Relaxed point defects in ScNi4Si (P63/mmc)

Each is one defect in a periodic cell, named by the atoms that it adds and removes. Nearby atoms may have rearranged, and its site needn't be the most stable one. Unless it was free, the lattice is the bulk crystal's, which may come from another functional.

One interstitial C atom (CNi8Sc2Si2), relaxed in r2SCAN with the lattice free:
13
Lattice="2.4473 4.0845 0.5006 2.3893 -4.0545 -0.279 -0.3655 -0.7398 -7.8139" pbc="T T T"
Sc 4.451 -0.657 -6.141
Ni 2.124 -2.141 -5.866
Si 1.949 0.611 -5.69
C 2.617 -3.456 -4.575
Ni 3.627 -2.008 -3.923
Ni 1.21 -0.932 -3.928
Ni 3.243 0.51 -3.783
Sc 2.517 -3.689 -2.02
Si 2.575 -0.908 -1.987
Ni 2.609 1.672 -1.737
Ni 1.25 -1.827 -0.173
Ni 3.674 -1.786 -0.123
Ni 2.448 0.207 0.123
